Relaxed structures from a DFT study of these cases:
- In in place of one Cu atom in the top plane of the Cu(110) surface
- In in place of one Cu atom 1.2 Å below the Cu(110) surface
- In in place of one Cu atom 2.5 Å below the Cu(110) surface
- In in place of one Cu atom 3.7 Å below the Cu(110) surface

They can include metastable forms, forms that only their symmetry keeps from distorting, and reference structures, such as a clean host or a free molecule. Many lattices were held, and may come from another functional. Learned potentials proposed many of the starting structures, and made any amorphous part.

A slab (53 Cu and 1 In atoms), relaxed in rev-vdW-DF2 with the first 18 atoms held:
54
Lattice="7.6515 0 0 -2.5505 7.2139 0 0 0 23.7" pbc="T T F"
Cu 0 0 5.5
Cu 3.401 1.202 5.5
Cu -0.85 2.405 5.5
Cu 2.551 3.607 5.5
Cu -1.7 4.809 5.5
Cu 1.7 6.012 5.5
Cu 5.526 0.601 6.775
Cu 1.275 1.803 6.775
Cu 4.676 3.006 6.775
Cu 0.425 4.208 6.775
Cu 3.826 5.41 6.775
Cu -0.425 6.613 6.775
Cu 0 0 8.05
Cu 3.401 1.202 8.05
Cu -0.85 2.405 8.05
Cu 2.551 3.607 8.05
Cu -1.7 4.809 8.05
Cu 1.7 6.012 8.05
Cu 5.527 0.603 9.329
Cu 1.274 1.805 9.329
Cu 4.676 3.006 9.323
Cu 0.425 4.208 9.323
Cu 3.827 5.409 9.329
Cu -0.426 6.612 9.329
Cu 0 0 10.6
Cu 3.399 1.202 10.606
Cu -0.851 2.406 10.61
Cu 2.551 3.607 10.608
Cu -1.7 4.809 10.61
Cu 1.702 6.013 10.606
Cu 5.527 0.605 11.888
Cu 1.269 1.803 11.886
Cu 4.677 3.005 11.881
Cu 0.424 4.21 11.881
Cu 3.833 5.412 11.887
Cu -0.426 6.611 11.888
Cu 3.392 1.203 13.148
Cu 2.551 3.608 13.146
Cu 1.71 6.014 13.149
Cu 0 0.001 13.17
Cu -0.849 2.404 13.158
Cu -1.702 4.813 13.159
Cu 5.526 0.611 14.47
Cu 1.27 1.81 14.472
Cu 4.671 3.005 14.464
Cu 0.429 4.213 14.463
Cu 3.831 5.409 14.473
Cu -0.425 6.607 14.469
Cu 3.393 1.2 15.626
Cu -0.862 2.442 15.645
Cu 2.55 3.609 15.625
Cu -1.689 4.777 15.645
Cu 1.707 6.017 15.626
In 0.002 0.005 16.214

A slab (53 Cu and 1 In atoms), relaxed in rev-vdW-DF2 with the first 18 atoms held:
54
Lattice="7.6515 0 0 -2.5505 7.2139 0 0 0 23.7" pbc="T T F"
Cu 0 0 5.5
Cu 3.401 1.202 5.5
Cu -0.85 2.405 5.5
Cu 2.551 3.607 5.5
Cu -1.7 4.809 5.5
Cu 1.7 6.012 5.5
Cu 5.526 0.601 6.775
Cu 1.275 1.803 6.775
Cu 4.676 3.006 6.775
Cu 0.425 4.208 6.775
Cu 3.826 5.41 6.775
Cu -0.425 6.613 6.775
Cu 0 0 8.05
Cu 3.401 1.202 8.05
Cu -0.85 2.405 8.05
Cu 2.551 3.607 8.05
Cu -1.7 4.809 8.05
Cu 1.7 6.012 8.05
Cu 5.526 0.601 9.323
Cu 1.275 1.804 9.325
Cu 4.676 3.006 9.328
Cu 0.425 4.208 9.334
Cu 3.825 5.41 9.328
Cu -0.425 6.612 9.325
Cu 0.004 0.002 10.603
Cu 3.397 1.199 10.603
Cu -0.842 2.408 10.609
Cu 2.547 3.607 10.608
Cu -1.696 4.808 10.608
Cu 1.693 6.009 10.609
Cu 5.527 0.601 11.86
Cu 1.278 1.806 11.886
Cu 4.682 3.007 11.864
Cu 0.426 4.208 11.907
Cu 3.82 5.408 11.864
Cu -0.427 6.607 11.886
Cu 0.05 0.018 13.149
Cu 3.352 1.181 13.149
Cu -0.788 2.419 13.178
Cu 2.501 3.584 13.186
Cu -1.65 4.83 13.187
Cu 1.641 5.995 13.178
Cu 5.527 0.599 14.318
Cu 4.691 2.98 14.318
Cu 3.813 5.43 14.318
Cu 1.288 1.774 14.609
Cu -0.438 6.641 14.608
In 0.427 4.208 15.158
Cu 3.534 1.252 15.642
Cu 4.969 7.157 15.643
Cu 6.512 2.232 15.768
Cu 2.919 3.688 15.772
Cu 5.586 4.721 15.772
Cu 1.995 6.181 15.77

A slab (53 Cu and 1 In atoms), relaxed in rev-vdW-DF2 with the first 18 atoms held:
54
Lattice="7.6515 0 0 -2.5505 7.2139 0 0 0 23.7" pbc="T T F"
Cu 0 0 5.5
Cu 3.401 1.202 5.5
Cu -0.85 2.405 5.5
Cu 2.551 3.607 5.5
Cu -1.7 4.809 5.5
Cu 1.7 6.012 5.5
Cu 5.526 0.601 6.775
Cu 1.275 1.803 6.775
Cu 4.676 3.006 6.775
Cu 0.425 4.208 6.775
Cu 3.826 5.41 6.775
Cu -0.425 6.613 6.775
Cu 0 0 8.05
Cu 3.401 1.202 8.05
Cu -0.85 2.405 8.05
Cu 2.551 3.607 8.05
Cu -1.7 4.809 8.05
Cu 1.7 6.012 8.05
Cu 5.523 0.606 9.327
Cu 1.273 1.807 9.323
Cu 4.682 3.006 9.336
Cu 0.419 4.207 9.336
Cu 3.828 5.406 9.323
Cu -0.421 6.608 9.327
Cu 0 0 10.555
Cu 3.391 1.207 10.599
Cu 6.798 2.409 10.628
Cu 2.551 3.607 10.599
Cu -1.697 4.804 10.628
Cu 1.71 6.006 10.599
Cu 5.452 0.615 11.882
Cu 1.315 1.857 11.882
Cu 4.65 2.994 11.913
Cu 0.452 4.219 11.913
Cu 3.786 5.356 11.882
Cu -0.351 6.598 11.881
In 0 0 13.21
Cu 3.382 1.199 13.222
Cu 6.78 2.46 13.195
Cu 2.55 3.606 13.217
Cu -1.678 4.753 13.195
Cu 1.718 6.013 13.222
Cu 4.656 2.998 14.539
Cu 0.445 4.215 14.54
Cu 5.47 0.613 14.608
Cu 1.302 1.843 14.608
Cu 3.799 5.37 14.606
Cu -0.369 6.601 14.61
Cu 6.797 2.411 15.693
Cu 2.551 3.607 15.745
Cu -1.698 4.802 15.693
Cu 3.391 1.212 15.751
Cu 1.712 6.002 15.751
Cu 5.1 7.213 15.827

A slab (53 Cu and 1 In atoms), relaxed in rev-vdW-DF2 with the first 18 atoms held:
54
Lattice="7.6515 0 0 -2.5505 7.2139 0 0 0 23.7" pbc="T T F"
Cu 0 0 5.5
Cu 3.401 1.202 5.5
Cu -0.85 2.405 5.5
Cu 2.551 3.607 5.5
Cu -1.7 4.809 5.5
Cu 1.7 6.012 5.5
Cu 5.526 0.601 6.775
Cu 1.275 1.803 6.775
Cu 4.676 3.006 6.775
Cu 0.425 4.208 6.775
Cu 3.826 5.41 6.775
Cu -0.425 6.613 6.775
Cu 0 0 8.05
Cu 3.401 1.202 8.05
Cu -0.85 2.405 8.05
Cu 2.551 3.607 8.05
Cu -1.7 4.809 8.05
Cu 1.7 6.012 8.05
Cu 5.533 0.596 9.322
Cu 1.275 1.803 9.29
Cu 4.67 3.01 9.322
Cu 0.422 4.213 9.346
Cu 3.826 5.41 9.319
Cu -0.422 6.608 9.346
Cu 3.468 1.189 10.6
Cu 6.735 2.418 10.6
Cu 2.583 3.657 10.599
Cu 5.934 4.802 10.629
Cu 1.717 6.019 10.629
Cu 5.069 7.164 10.599
Cu 5.545 0.598 11.932
Cu 4.658 3.009 11.932
Cu 0.404 4.26 11.933
Cu 3.826 5.41 11.932
Cu -0.403 6.56 11.934
In 1.275 1.803 11.968
Cu 5.928 4.8 13.218
Cu 1.724 6.02 13.218
Cu 3.487 1.191 13.269
Cu 6.715 2.415 13.269
Cu 2.6 3.664 13.272
Cu 5.052 7.156 13.272
Cu 0.426 4.202 14.533
Cu -0.425 6.618 14.533
Cu 5.536 0.594 14.598
Cu 4.666 3.013 14.598
Cu 3.826 5.41 14.596
Cu 1.275 1.803 14.666
Cu 3.408 1.193 15.747
Cu 6.795 2.414 15.747
Cu -1.68 4.816 15.705
Cu 1.68 6.004 15.705
Cu 2.543 3.615 15.752
Cu -2.543 7.205 15.753
